Relaxed structures from a DFT study of one triplet O2 molecule in amorphous SiO2 with one OH group to six Si (modelled as Si36O75H6)

They can include metastable forms, forms that only their symmetry keeps from distorting, and reference structures, such as a clean host or a free molecule. Many lattices were held, and may come from another functional. Learned potentials proposed many of the starting structures, and made any amorphous part.

A cell of the film with one added O2 (6 H, 77 O and 36 Si atoms, net moment 2 μB), relaxed in r2SCAN+rVV10:
119
Lattice="12.1212 -0.1404 -0.359 -0.1419 11.7578 -0.3131 -0.3611 -0.3112 11.8695" pbc="T T T"
O 7.906 0.91 -0.17
O 9.307 9.751 -0.218
O 0.391 0.05 -0.005
Si 1.905 0.579 0.189
O 10.463 1.376 0.259
Si 7.567 4.265 0.275
O 1.744 2.084 0.749
O 8.764 3.273 0.701
Si 2.18 3.628 0.744
O 7.865 5.795 0.654
Si 8.967 1.665 0.781
O 2.506 11.33 0.91
O 6.242 3.703 0.996
O 3.469 7.698 1.156
Si 9.789 9.264 1.241
O 3.672 3.64 1.339
O 11.401 9.284 1.315
O 9.394 7.727 1.511
O 1.239 4.605 1.624
Si 8.075 6.874 1.848
Si 5.041 4.187 1.943
O 6.859 7.951 1.912
O 5.048 5.793 2.003
O 8.83 1.114 2.288
O 0.453 7.086 2.253
O 9.141 10.257 2.336
Si 3.977 6.92 2.472
Si 2.123 10.949 2.453
Si 0.233 8.623 2.705
O 1.64 9.418 2.676
Si 1.211 5.754 2.77
O 5.804 10.236 2.753
O 1.051 0.191 3.14
O 2.727 6.184 3.185
Si 6.149 8.71 3.154
Si 9.295 -0.038 3.333
O 8.344 6.151 3.272
O 5.298 3.628 3.422
O 3.388 11.137 3.406
O 4.753 7.924 3.469
O 5.552 1.023 3.65
Si 4.97 11.258 3.697
H 7.663 5.676 3.759
O 11.648 8.512 3.804
O 10.788 0.319 3.853
O 8.2 3.404 3.95
O 0.316 2.555 4.06
O 0.435 5.18 4.055
Si 0.195 0.959 4.255
O 3.254 2.286 4.312
Si 4.876 2.346 4.294
O 7.104 8.696 4.444
O 8.278 -0.149 4.589
H 2.834 1.794 5.032
O 8.222 2.713 4.958
Si 0.241 3.884 4.981
H 8.055 0.662 5.062
O 10.881 3.732 5.296
Si 11.154 8.686 5.324
O 5.123 10.932 5.272
O 9.561 8.985 5.417
O 0.843 0.616 5.707
H 5.982 10.748 5.677
O 5.469 2.539 5.784
Si 8.012 8.658 5.757
O 1.365 3.93 6.147
O 11.492 7.337 6.151
O -0.136 10.038 6.348
O 7.867 7.174 6.392
O 4.741 4.963 6.665
Si 0.359 11.516 6.724
Si 10.392 4.053 6.801
O 8.95 4.785 6.814
O 7.379 9.737 6.824
Si 4.863 3.385 7.014
H 5.326 5.583 7.122
O 3.378 2.779 7.34
O 11.519 5.037 7.446
O 11.434 0.336 7.516
Si 8.468 6.185 7.515
Si 1.941 3.503 7.591
Si 11.339 6.635 7.599
O 10.352 2.716 7.704
O 1.853 -0.215 7.927
O 9.818 6.85 8.142
O 5.881 3.164 8.249
Si 11.536 1.766 8.27
O 0.875 2.521 8.308
Si 7.175 9.811 8.438
O 2.25 4.712 8.633
O 7.277 5.944 8.57
O 5.834 9.034 8.94
O 3.533 10.24 8.919
O 7.021 11.364 8.932
O 0.303 7.324 9
O 8.46 9.076 9.101
Si 2.089 10.925 9.053
H 7.333 5.27 9.268
O 0.92 9.852 9.357
Si 5.629 3.099 9.833
O 9.87 11.08 9.803
O 11.355 1.567 9.86
Si 4.663 9.63 9.9
Si 2.842 4.654 10.137
Si 0.341 8.535 10.07
O 4.262 3.869 10.196
O 10.936 8.656 10.159
Si 9.58 9.531 10.167
O 5.587 1.55 10.273
O 6.901 3.863 10.537
O 2.27 0.237 10.6
Si 6.449 0.221 10.589
O 3.056 6.144 10.686
O 5.309 10.817 10.81
Si 10.9 0.414 10.898
O 3.989 8.541 10.858
O 1.806 3.863 11.092
O 1.355 8.111 11.256
Si 2.869 7.547 11.449

A cell of the film with one added O2 (6 H, 77 O and 36 Si atoms, net moment 2 μB), relaxed in r2SCAN+rVV10:
119
Lattice="12.1212 -0.1404 -0.359 -0.1419 11.7578 -0.3131 -0.3611 -0.3112 11.8695" pbc="T T T"
O 7.913 0.947 -0.208
O 9.266 9.627 -0.205
O 0.412 0.033 0.016
Si 1.923 0.581 0.179
Si 7.603 4.333 0.198
O 10.477 1.378 0.256
O 8.799 3.326 0.591
O 7.925 5.863 0.573
Si 8.977 1.72 0.732
O 1.764 2.097 0.705
Si 2.208 3.639 0.752
O 6.271 3.764 0.896
O 2.529 11.354 0.92
O 3.438 7.624 1.179
O 3.707 3.616 1.331
Si 9.757 9.267 1.291
O 11.373 9.262 1.314
O 1.266 4.583 1.668
O 9.353 7.762 1.716
Si 5.094 4.158 1.91
Si 8.03 6.85 1.856
O 6.817 7.939 1.895
O 5.039 5.755 2.047
O 8.827 1.222 2.256
O 0.459 7.073 2.259
O 9.14 10.362 2.299
Si 2.103 10.957 2.444
Si 3.968 6.876 2.506
O 1.629 9.42 2.643
Si 0.226 8.615 2.692
Si 1.211 5.744 2.797
O 5.76 10.205 2.802
O 1.022 0.188 3.125
O 8.072 5.86 3.133
O 2.717 6.17 3.244
Si 6.13 8.677 3.158
Si 9.28 0.07 3.31
O 5.43 3.495 3.324
O 3.346 11.153 3.432
O 4.743 7.892 3.497
O 5.625 0.926 3.824
O 11.649 8.517 3.796
Si 4.911 11.182 3.78
O 10.776 0.349 3.866
O 0.339 2.555 4.053
O 0.415 5.184 4.077
H 8.014 6.147 4.052
Si 0.19 0.962 4.255
O 3.331 2.289 4.277
Si 4.953 2.329 4.304
H 7.458 0.622 4.431
O 7.149 8.656 4.407
O 8.253 0.076 4.556
H 2.875 1.859 5.015
Si 0.219 3.874 4.981
O 10.845 3.715 5.263
Si 11.162 8.707 5.313
O 5.024 10.768 5.337
O 9.57 9.04 5.413
O 0.86 0.615 5.697
Si 8.036 8.631 5.741
O 5.524 2.626 5.78
H 5.878 10.649 5.778
O 11.474 7.353 6.136
O 1.318 3.897 6.173
O 7.984 7.085 6.243
O -0.099 10.034 6.332
O 4.618 5.039 6.517
Si 0.406 11.505 6.714
Si 10.42 4.031 6.787
O 8.952 4.707 6.855
H 5.169 5.717 6.928
O 7.335 9.605 6.855
Si 4.838 3.494 6.95
O 7.966 1.395 7.182
O 3.392 2.806 7.279
O 11.54 5.048 7.393
O 11.496 0.312 7.534
Si 8.486 6.147 7.47
Si 1.955 3.496 7.599
Si 11.344 6.636 7.579
O 1.765 11.501 7.595
O 10.484 2.716 7.702
O 9.819 6.823 8.12
O 5.824 3.386 8.213
Si 11.615 1.737 8.292
O 8.09 1.848 8.311
O 0.969 2.473 8.371
O 7.249 6.02 8.484
Si 7.173 9.725 8.476
O 2.274 4.71 8.635
O 3.523 10.159 8.947
O 7.03 11.281 8.938
O 0.305 7.319 8.985
O 5.837 8.981 9.034
Si 2.097 10.888 9.049
O 8.484 9.019 9.106
H 7.251 5.364 9.203
O 0.897 9.848 9.352
Si 5.638 3.165 9.789
O 11.374 1.519 9.868
O 9.864 11.026 9.866
Si 4.666 9.633 9.961
O 5.666 1.588 10.132
Si 2.859 4.678 10.145
Si 0.348 8.519 10.07
O 4.248 3.845 10.238
O 10.947 8.614 10.187
Si 9.579 9.468 10.203
Si 6.467 0.244 10.543
O 6.913 3.947 10.465
O 2.282 0.21 10.587
O 3.117 6.184 10.64
O 5.283 10.89 10.794
Si 10.91 0.379 10.915
O 4.015 8.589 10.986
O 1.806 3.945 11.126
O 1.377 8.101 11.245
Si 2.889 7.544 11.474

A cell of the film with one added O2 (6 H, 77 O and 36 Si atoms, net moment 2 μB), relaxed in r2SCAN+rVV10:
119
Lattice="12.1212 -0.1404 -0.359 -0.1419 11.7578 -0.3131 -0.3611 -0.3112 11.8695" pbc="T T T"
O 7.919 0.949 -0.164
O 9.278 9.653 -0.17
O 0.416 0.046 0.041
Si 1.928 0.592 0.21
Si 7.612 4.345 0.23
O 10.483 1.391 0.279
O 8.805 3.335 0.624
O 7.937 5.875 0.605
O 1.771 2.104 0.745
Si 8.987 1.73 0.766
Si 2.218 3.647 0.781
O 6.279 3.779 0.929
O 2.534 11.359 0.946
O 3.442 7.65 1.21
Si 9.769 9.285 1.323
O 11.385 9.279 1.346
O 3.716 3.628 1.361
O 1.279 4.6 1.691
O 9.366 7.777 1.741
Si 5.101 4.179 1.939
Si 8.042 6.866 1.885
O 6.831 7.957 1.924
O 5.044 5.777 2.062
O 8.847 1.237 2.292
O 0.469 7.087 2.287
O 9.153 10.375 2.337
Si 3.977 6.897 2.532
Si 2.114 10.967 2.474
Si 0.236 8.628 2.723
O 1.64 9.431 2.681
Si 1.224 5.759 2.822
O 5.774 10.226 2.825
O 1.034 0.198 3.155
O 8.083 5.88 3.165
Si 6.141 8.697 3.184
Si 9.295 0.084 3.347
O 2.729 6.186 3.27
O 5.434 3.528 3.36
O 4.754 7.912 3.522
O 3.361 11.168 3.456
O 5.633 0.954 3.833
O 11.654 8.527 3.825
Si 4.928 11.208 3.799
O 10.791 0.36 3.903
O 0.354 2.567 4.077
O 0.43 5.196 4.102
H 8.026 6.168 4.084
Si 0.205 0.975 4.285
O 3.339 2.307 4.305
Si 4.962 2.351 4.329
O 7.156 8.678 4.437
H 7.477 0.649 4.465
O 8.267 0.098 4.593
H 2.886 1.877 5.044
Si 0.233 3.885 5.005
O 10.858 3.725 5.283
Si 11.167 8.725 5.341
O 9.576 9.064 5.441
O 5.046 10.806 5.359
O 0.878 0.63 5.726
O 5.534 2.636 5.806
Si 8.044 8.65 5.771
H 5.901 10.689 5.797
O 1.33 3.908 6.198
O 11.473 7.371 6.166
O 7.996 7.101 6.266
O -0.088 10.05 6.356
O 4.653 5.049 6.58
Si 0.416 11.52 6.742
Si 10.43 4.044 6.806
O 8.961 4.719 6.87
O 7.345 9.619 6.889
Si 4.857 3.495 6.988
H 5.22 5.711 6.996
O 7.977 1.437 7.295
O 3.404 2.818 7.309
O 11.548 5.063 7.412
Si 8.492 6.156 7.489
O 11.502 0.327 7.556
Si 1.966 3.508 7.625
Si 11.346 6.649 7.606
O 1.772 11.515 7.626
O 10.495 2.732 7.723
O 5.845 3.361 8.248
O 9.821 6.829 8.151
Si 11.623 1.752 8.315
O 8.143 1.865 8.428
O 0.978 2.485 8.395
O 7.247 6.021 8.494
Si 7.178 9.736 8.51
O 2.28 4.722 8.663
O 0.307 7.333 9.012
O 3.532 10.178 8.977
O 7.034 11.29 8.979
O 5.841 8.99 9.061
O 8.487 9.028 9.143
Si 2.104 10.903 9.081
H 7.254 5.372 9.22
O 0.906 9.86 9.382
Si 5.65 3.167 9.825
O 11.382 1.533 9.892
O 9.871 11.04 9.887
Si 4.671 9.641 9.989
Si 0.352 8.532 10.097
O 5.67 1.594 10.187
Si 2.866 4.683 10.173
O 10.952 8.628 10.215
Si 9.585 9.484 10.234
O 4.261 3.859 10.259
O 6.922 3.957 10.498
O 2.288 0.225 10.618
Si 6.473 0.248 10.587
O 3.115 6.186 10.681
O 5.29 10.89 10.834
Si 10.917 0.393 10.937
O 4.016 8.592 11.004
O 1.817 3.937 11.149
O 1.378 8.11 11.273
Si 2.89 7.553 11.502

A cell of the film with one added O2 (6 H, 77 O and 36 Si atoms, net moment 2 μB), relaxed in r2SCAN+rVV10:
119
Lattice="12.1212 -0.1404 -0.359 -0.1419 11.7578 -0.3131 -0.3611 -0.3112 11.8695" pbc="T T T"
O 0.237 11.751 -0.321
O 7.923 0.873 -0.206
O 9.235 9.571 -0.229
Si 1.891 0.534 0.168
O 10.471 1.369 0.248
Si 7.574 4.294 0.174
O 7.905 5.827 0.538
O 8.761 3.283 0.581
Si 8.965 1.682 0.727
O 1.734 2.045 0.709
Si 2.182 3.587 0.727
O 6.238 3.743 0.877
O 2.494 11.296 0.899
O 3.418 7.614 1.145
O 3.68 3.575 1.307
Si 9.72 9.226 1.272
O 11.336 9.227 1.308
O 1.237 4.548 1.623
O 9.321 7.721 1.702
Si 7.995 6.809 1.827
Si 5.06 4.133 1.89
O 6.783 7.899 1.867
O 4.993 5.73 2.015
O 0.409 7.029 2.232
O 8.816 1.192 2.253
O 9.095 10.325 2.273
Si 2.071 10.902 2.426
Si 3.926 6.854 2.474
O 1.596 9.366 2.627
Si 0.189 8.569 2.678
Si 1.168 5.701 2.761
O 5.734 10.172 2.764
O 0.991 0.134 3.106
O 8.029 5.812 3.099
Si 6.096 8.643 3.127
O 2.671 6.144 3.205
Si 9.25 0.026 3.299
O 5.389 3.482 3.312
O 3.317 11.101 3.409
O 4.705 7.865 3.467
Si 4.886 11.155 3.738
O 5.578 0.903 3.757
O 11.628 8.464 3.789
O 10.748 0.286 3.855
O 0.311 2.498 4.04
O 0.365 5.125 4.031
H 7.953 6.095 4.018
Si 0.159 0.905 4.239
O 3.281 2.253 4.228
Si 4.903 2.296 4.265
H 7.434 0.597 4.418
O 7.114 8.623 4.377
O 8.221 0.043 4.546
H 2.825 1.83 4.969
Si 0.191 3.825 4.957
O 10.827 3.637 5.263
Si 11.128 8.649 5.303
O 5.019 10.764 5.299
O 9.538 8.993 5.381
O 0.825 0.548 5.68
O 5.464 2.559 5.748
Si 7.999 8.608 5.713
H 5.877 10.646 5.731
O 1.315 3.887 6.124
O 11.415 7.283 6.12
O 7.921 7.072 6.238
O -0.134 9.97 6.339
O 4.679 4.964 6.671
Si 0.354 11.454 6.703
Si 10.347 3.963 6.77
O 8.898 4.681 6.783
O 7.321 9.615 6.811
Si 4.828 3.381 6.977
H 5.306 5.566 7.097
O 3.346 2.752 7.281
O 11.469 4.973 7.394
Si 8.429 6.103 7.435
O 11.427 0.265 7.497
Si 1.906 3.46 7.564
Si 11.283 6.567 7.565
O 1.707 11.478 7.593
O 10.332 2.643 7.694
O 9.758 6.766 8.108
Si 11.52 1.696 8.249
O 5.848 3.136 8.201
O 0.855 2.462 8.285
O 7.184 5.932 8.439
Si 7.153 9.738 8.431
O 2.214 4.663 8.612
O 3.516 10.171 8.917
O 7.01 11.299 8.902
O 0.247 7.261 8.963
O 5.819 8.974 8.967
Si 2.07 10.857 9.035
O 8.453 9.016 9.071
H 7.218 5.291 9.173
O 0.898 9.785 9.332
O 11.34 1.48 9.836
Si 5.62 3.077 9.786
Si 4.648 9.592 9.915
O 9.82 11.006 9.869
Si 0.313 8.467 10.041
Si 2.828 4.619 10.108
O 10.916 8.594 10.149
O 5.62 1.53 10.236
O 4.235 3.813 10.157
Si 9.545 9.442 10.181
O 6.888 3.891 10.441
O 10.325 4.646 10.445
O 2.249 0.174 10.577
Si 6.457 0.188 10.557
O 3.076 6.115 10.635
O 5.298 10.803 10.791
Si 10.883 0.354 10.9
O 3.972 8.525 10.9
O 1.793 3.856 11.087
O 10.84 5.533 11.116
O 1.334 8.035 11.218
Si 2.854 7.494 11.436

A cell of the film with one added O2 (6 H, 77 O and 36 Si atoms, net moment 2 μB), relaxed in r2SCAN+rVV10:
119
Lattice="11.6697 0.0801 -0.1627 0.0801 11.7104 -0.3259 -0.1618 -0.3244 12.2447" pbc="T T T"
O 9.517 11.698 -0.392
O 7.965 6.923 -0.195
O 1.977 2.779 -0.01
Si 1.94 4.372 0.212
O 1.614 8.572 0.162
Si 1.684 1.228 0.296
O 0.111 1.007 0.412
Si 5.348 2.563 0.472
O 9.603 2.56 0.48
O 4.842 1.031 0.724
O 6.947 2.627 0.66
Si 10.271 1.088 0.784
Si 8.278 7.074 1.376
O 4.637 3.505 1.56
O 2.403 0.756 1.673
O 9.7 6.331 1.688
O 2.25 4.676 1.771
Si 1.308 8.611 1.756
O 4.336 10.603 1.843
Si 3.968 0.454 1.982
O 8.448 8.586 1.978
O 0.351 9.886 2.04
O 0.569 7.206 2.132
O 7.031 6.378 2.17
O 10.258 0.829 2.375
Si 3.694 4.461 2.461
O 4.43 5.87 2.585
O 2.677 8.721 2.619
Si 10.91 6.755 2.707
O 5.295 8.323 2.66
H 0.43 10.419 2.844
Si 4.118 9.395 2.903
Si 5.684 6.787 2.972
O 4.373 1.226 3.324
Si 9.006 8.816 3.5
O 11.242 5.446 3.576
O 10.37 7.955 3.662
O 11.054 2.88 3.845
Si 10.699 1.306 3.851
O 3.457 3.712 3.865
O 9.244 10.35 3.889
Si 3.87 2.264 4.443
O 4.215 9.95 4.425
O 0.367 0.389 4.467
O 7.945 8.228 4.549
Si 10.716 4.29 4.551
O 5.928 6.576 4.562
O 7.04 -0.019 4.893
O 9.518 1.067 4.932
O 9.118 4.386 4.902
Si 8.672 11.471 4.917
O 2.831 6.785 5.05
O 1.683 7.204 5.13
H 6.495 0.735 5.151
O 2.6 1.662 5.213
O 5.184 2.443 5.359
Si 7.013 7.343 5.492
Si 1.451 0.626 5.666
O 2.191 10.909 5.738
Si 3.74 10.41 5.901
O 11.496 4.431 5.967
Si 8.326 4.703 6.293
O 7.846 6.236 6.307
O 6.316 8.338 6.524
O 8.885 11.017 6.466
O 7.093 3.709 6.55
Si 5.557 3.259 6.702
O 4.507 -0.027 6.795
O 4.547 4.519 6.829
O 0.714 1.31 6.913
O 3.921 9.207 6.973
O 9.368 4.559 7.531
Si 10.992 4.59 7.5
Si 5.153 8.365 7.634
O 11.11 10.306 7.696
Si 9.803 11.266 7.772
O 5.386 2.207 7.916
O 2.371 5.735 7.882
O 1.081 8.13 7.889
Si 3.96 5.452 8.017
O 4.679 6.881 8.011
O 10.166 1.119 8.096
Si 4.752 0.751 8.21
O 11.482 5.967 8.15
Si -0.029 1.686 8.291
O 11.554 3.353 8.355
Si 1.219 6.65 8.551
Si 0.647 9.496 8.651
O 1.933 10.478 8.706
O 3.355 0.909 9.019
O 5.787 9.017 8.957
O 5.777 -0.082 9.122
H 8.162 5.727 9.076
O 9.05 10.979 9.162
O 4.246 4.598 9.347
O 0.793 1.117 9.545
O 7.313 5.801 9.533
Si 2.106 0.191 9.741
Si 5.802 10.367 9.83
O 1.467 6.869 10.14
O 0.208 9.155 10.181
O 7.963 1.389 10.741
O 4.449 10.301 10.693
O 7.095 10.571 10.782
Si 8.315 -0.21 10.867
Si 4.393 4.345 10.914
Si 7.211 5.424 11.099
Si 0.573 7.858 11.1
O 4.758 2.777 11.24
O 2.201 0.056 11.348
O 8.043 4.036 11.369
O 10.841 7.249 11.36
H 4.327 10.988 11.362
O 5.636 5.23 11.471
O 2.98 4.722 11.607
H 10.956 6.356 11.726
Si 8.054 2.52 11.912
H 11.252 4.062 11.938
O 0.311 4.617 12.041

A cell of the film with one added O2 (6 H, 77 O and 36 Si atoms, net moment 2 μB), relaxed in r2SCAN+rVV10:
119
Lattice="11.6697 0.0801 -0.1627 0.0801 11.7104 -0.3259 -0.1618 -0.3244 12.2447" pbc="T T T"
O 9.518 11.698 -0.386
O 7.948 6.935 -0.222
O 1.976 2.791 -0.019
Si 1.927 4.382 0.202
O 1.644 8.56 0.154
Si 1.683 1.237 0.267
O 0.107 1.013 0.357
Si 5.332 2.572 0.48
O 9.597 2.555 0.517
O 4.823 1.043 0.731
O 6.93 2.631 0.681
Si 10.285 1.084 0.782
Si 8.27 7.079 1.352
O 2.376 0.752 1.649
O 4.617 3.522 1.56
O 9.686 6.324 1.663
Si 1.306 8.604 1.745
O 2.227 4.694 1.76
O 4.305 10.615 1.845
Si 3.941 0.467 1.982
O 8.453 8.588 1.956
O 0.344 9.879 2.008
O 7.018 6.39 2.149
O 0.556 7.204 2.115
O 10.312 0.809 2.368
Si 3.668 4.478 2.455
O 4.407 5.886 2.581
O 5.281 8.335 2.621
O 2.659 8.721 2.637
Si 10.899 6.739 2.683
H 0.43 10.427 2.801
Si 5.669 6.802 2.948
Si 4.104 9.399 2.895
O 4.32 1.24 3.328
O 11.244 5.425 3.541
Si 9.009 8.815 3.48
O 10.353 7.924 3.654
Si 10.727 1.284 3.852
O 11.086 2.858 3.852
O 3.411 3.73 3.853
O 9.29 10.342 3.872
Si 3.853 2.296 4.444
O 4.231 9.941 4.424
O 0.399 0.37 4.469
Si 10.736 4.276 4.535
O 5.906 6.612 4.541
O 7.925 8.263 4.527
O 7.062 -0.042 4.897
O 9.533 1.04 4.915
O 9.138 4.36 4.882
Si 8.694 11.442 4.915
O 2.602 1.693 5.25
O 5.161 2.507 5.342
H 6.365 0.125 5.545
Si 7.012 7.353 5.465
Si 1.466 0.637 5.677
O 2.238 10.94 5.771
Si 3.773 10.41 5.902
O 11.508 4.445 5.951
O 7.853 6.228 6.239
Si 8.342 4.701 6.262
O 7.12 3.705 6.543
O 6.333 8.329 6.529
O 8.893 11.012 6.473
Si 5.575 3.283 6.683
O 4.611 -0.046 6.766
O 4.603 4.569 6.84
O 0.688 1.307 6.905
O 3.948 9.216 6.985
O 9.379 4.593 7.513
Si 11.004 4.609 7.483
Si 5.183 8.376 7.65
O 11.119 10.346 7.713
O 2.403 5.781 7.827
Si 9.802 11.288 7.78
O 5.395 2.222 7.894
O 1.072 8.151 7.859
Si 3.983 5.479 8.023
O 10.15 1.145 8.099
O 11.514 5.974 8.139
O 4.707 6.907 8.072
Si 4.774 0.765 8.19
Si -0.039 1.701 8.284
O 11.554 3.368 8.342
O 9.147 8.085 8.332
Si 1.244 6.672 8.517
Si 0.648 9.505 8.646
O 1.94 10.478 8.705
O 3.345 0.905 8.942
O 5.839 9.055 8.947
O 5.773 -0.045 9.149
H 8.141 5.519 9.055
O 9.038 11.018 9.167
O 4.215 4.6 9.347
O 0.795 1.128 9.529
O 7.309 5.702 9.516
O 8.804 8.163 9.506
Si 2.11 0.203 9.709
Si 5.806 10.389 9.84
O 1.515 6.891 10.104
O 0.219 9.149 10.176
O 4.442 10.274 10.678
O 7.962 1.408 10.766
O 7.09 10.597 10.802
Si 8.312 -0.19 10.881
Si 4.379 4.35 10.913
Si 7.202 5.408 11.1
Si 0.61 7.851 11.085
O 4.745 2.783 11.244
O 2.23 0.087 11.317
O 10.893 7.216 11.345
H 4.256 10.958 11.335
O 8.048 4.042 11.422
O 5.625 5.232 11.469
O 2.967 4.737 11.605
H 11.025 6.317 11.693
H 11.235 4.057 11.94
Si 8.049 2.523 11.951
O 0.294 4.61 12.022

A cell of the film with one added O2 (6 H, 77 O and 36 Si atoms, net moment 2 μB), relaxed in r2SCAN+rVV10:
119
Lattice="11.6697 0.0801 -0.1627 0.0801 11.7104 -0.3259 -0.1618 -0.3244 12.2447" pbc="T T T"
O 9.541 11.664 -0.369
O 7.965 6.901 -0.173
O 4.638 8.119 -0.111
O 1.974 2.811 -0.048
Si 1.957 4.409 0.152
O 1.567 8.526 0.165
Si 1.676 1.266 0.282
O 0.107 1.022 0.397
Si 5.338 2.563 0.46
O 9.571 2.515 0.573
O 4.841 1.03 0.735
O 6.932 2.646 0.652
Si 10.283 1.063 0.813
Si 8.261 7.062 1.4
O 4.604 3.527 1.517
O 2.388 0.8 1.665
O 2.232 4.75 1.705
O 9.674 6.307 1.726
Si 1.278 8.585 1.763
O 4.28 10.599 1.835
Si 3.943 0.459 1.981
O 8.45 8.578 1.987
O 0.336 9.871 2.037
O 0.529 7.19 2.147
O 7.004 6.387 2.193
O 10.3 0.762 2.396
Si 3.655 4.478 2.422
O 4.409 5.87 2.62
O 2.652 8.689 2.62
Si 10.887 6.727 2.74
O 5.273 8.332 2.7
H 0.405 10.405 2.841
Si 4.08 9.393 2.9
Si 5.66 6.793 3.001
O 4.35 1.219 3.325
Si 9.002 8.813 3.51
O 11.252 5.428 3.611
O 10.345 7.924 3.699
O 11.034 2.851 3.843
O 3.358 3.692 3.792
Si 10.695 1.273 3.87
O 9.279 10.342 3.897
Si 3.842 2.285 4.413
O 4.162 9.969 4.418
O 0.368 0.375 4.508
Si 10.71 4.256 4.559
O 5.913 6.589 4.592
O 7.912 8.266 4.552
O 7.042 -0.058 4.948
O 9.5 1.041 4.938
O 9.115 4.384 4.902
Si 8.678 11.434 4.947
O 2.601 1.675 5.228
O 5.145 2.54 5.306
Si 7.009 7.361 5.503
H 6.337 0.054 5.6
Si 1.449 0.658 5.696
O 2.202 10.962 5.821
Si 3.738 10.427 5.905
O 11.484 4.357 5.983
Si 8.32 4.718 6.285
O 7.872 6.261 6.297
O 7.075 3.747 6.54
O 6.319 8.351 6.548
O 8.902 10.997 6.499
O 4.599 -0.037 6.742
Si 5.536 3.304 6.657
O 4.543 4.575 6.806
O 0.699 1.378 6.916
O 3.924 9.23 6.979
O 9.351 4.555 7.534
Si 10.973 4.572 7.502
Si 5.151 8.388 7.65
O 11.143 10.314 7.698
Si 9.829 11.26 7.795
O 5.362 2.237 7.864
O 2.375 5.733 7.907
O 1.093 8.123 7.892
Si 3.969 5.472 8.021
O 4.668 6.912 8.037
O 10.18 1.117 8.125
O 11.469 5.964 8.114
Si 4.79 0.765 8.169
Si -0.023 1.7 8.314
O 11.527 3.368 8.421
Si 1.203 6.641 8.547
Si 0.656 9.483 8.667
O 1.95 10.447 8.755
O 3.382 0.859 8.965
O 5.777 9.06 8.966
O 5.851 -0.043 9.065
H 8.202 5.635 9.069
O 9.091 10.963 9.189
O 4.302 4.589 9.319
O 0.839 1.121 9.531
O 7.375 5.784 9.547
Si 2.141 0.177 9.742
Si 5.832 10.43 9.802
O 1.387 6.829 10.146
O 0.178 9.126 10.18
O 4.467 10.456 10.646
O 8.01 1.382 10.767
O 7.111 10.589 10.777
Si 8.353 -0.218 10.889
Si 4.439 4.305 10.882
O 4.091 7.562 10.996
Si 7.264 5.388 11.107
Si 0.511 7.828 11.11
O 4.758 2.728 11.206
H -0.039 4.346 11.16
H 4.404 11.128 11.342
O 2.215 0.087 11.351
O 8.115 4.017 11.383
O 10.754 7.271 11.372
O 5.695 5.147 11.466
O 3.033 4.711 11.561
Si 8.077 2.508 11.948
H 10.811 6.447 11.88
O 0.348 4.685 11.979

A cell of the film with one added O2 (6 H, 77 O and 36 Si atoms, net moment 2 μB), relaxed in r2SCAN+rVV10:
119
Lattice="11.6697 0.0801 -0.1627 0.0801 11.7104 -0.3259 -0.1618 -0.3244 12.2447" pbc="T T T"
O 9.534 11.676 -0.364
O 8.002 6.899 -0.18
O 1.989 2.8 -0.085
Si 1.958 4.392 0.16
O 1.619 8.541 0.166
Si 1.671 1.262 0.273
O 0.098 1.045 0.399
Si 5.316 2.56 0.427
O 9.552 2.531 0.555
O 6.911 2.628 0.602
O 4.819 1.03 0.71
Si 10.271 1.084 0.812
Si 8.285 7.06 1.396
O 4.588 3.515 1.496
O 2.379 0.814 1.663
O 2.219 4.702 1.723
O 9.685 6.294 1.751
Si 1.29 8.592 1.757
O 4.269 10.62 1.841
Si 3.936 0.48 1.977
O 8.48 8.575 1.985
O 0.33 9.87 2.015
O 0.549 7.187 2.127
O 7.005 6.406 2.166
O 10.287 0.797 2.399
Si 3.665 4.475 2.416
O 4.408 5.879 2.562
O 5.261 8.344 2.648
O 2.643 8.716 2.647
Si 10.915 6.728 2.74
H 0.39 10.401 2.821
Si 4.08 9.411 2.903
Si 5.652 6.807 2.959
O 4.353 1.246 3.317
O 7.486 2.583 3.395
O 6.896 3.654 3.352
Si 9.026 8.799 3.511
O 11.287 5.439 3.627
O 10.39 7.939 3.692
O 3.42 3.724 3.816
Si 10.685 1.286 3.882
O 11.022 2.865 3.881
O 9.272 10.33 3.908
Si 3.849 2.295 4.427
O 4.194 9.974 4.425
O 0.359 0.383 4.506
O 7.954 8.204 4.546
Si 10.732 4.283 4.588
O 5.887 6.609 4.553
O 7.035 -0.074 4.943
O 9.143 4.441 4.937
O 9.499 1.027 4.954
Si 8.669 11.423 4.953
O 2.58 1.697 5.208
O 5.131 2.494 5.362
Si 6.988 7.35 5.483
H 6.336 0.087 5.591
Si 1.446 0.665 5.689
O 2.214 10.972 5.798
Si 3.749 10.437 5.909
O 11.504 4.382 6.014
Si 8.317 4.722 6.311
O 7.782 6.235 6.324
O 7.113 3.688 6.547
O 6.307 8.377 6.5
O 8.875 10.982 6.506
Si 5.561 3.282 6.688
O 4.598 -0.029 6.773
O 4.601 4.58 6.82
O 0.698 1.367 6.924
O 3.925 9.241 6.987
Si 10.981 4.585 7.532
O 9.357 4.604 7.558
Si 5.168 8.403 7.635
O 11.121 10.298 7.698
Si 9.808 11.243 7.798
O 5.37 2.237 7.912
O 2.401 5.756 7.852
O 1.079 8.122 7.868
Si 3.992 5.49 8.008
O 4.695 6.927 8.031
O 10.159 1.1 8.115
Si 4.77 0.771 8.205
O 11.51 5.949 8.175
Si -0.046 1.686 8.313
O 11.5 3.35 8.43
Si 1.243 6.65 8.538
Si 0.65 9.478 8.653
O 1.937 10.455 8.723
O 5.827 9.064 8.939
O 3.348 0.879 8.974
O 5.796 -0.038 9.137
H 8.198 5.685 9.069
O 9.074 10.943 9.194
O 4.273 4.625 9.329
O 0.8 1.106 9.544
O 7.363 5.809 9.54
Si 2.111 0.175 9.738
Si 5.818 10.399 9.833
O 1.496 6.871 10.127
O 0.206 9.125 10.177
O 8.016 1.378 10.739
O 4.451 10.314 10.672
O 7.098 10.591 10.802
Si 8.342 -0.222 10.892
Si 4.427 4.344 10.889
Si 7.256 5.408 11.099
Si 0.584 7.833 11.099
O 4.746 2.76 11.185
H -0.079 4.231 11.218
O 2.201 0.06 11.347
O 8.085 4.018 11.355
O 10.846 7.23 11.351
H 4.317 10.979 11.361
O 5.681 5.2 11.462
O 3.028 4.735 11.591
H 10.938 6.384 11.82
Si 8.063 2.509 11.915
O 0.341 4.651 11.981
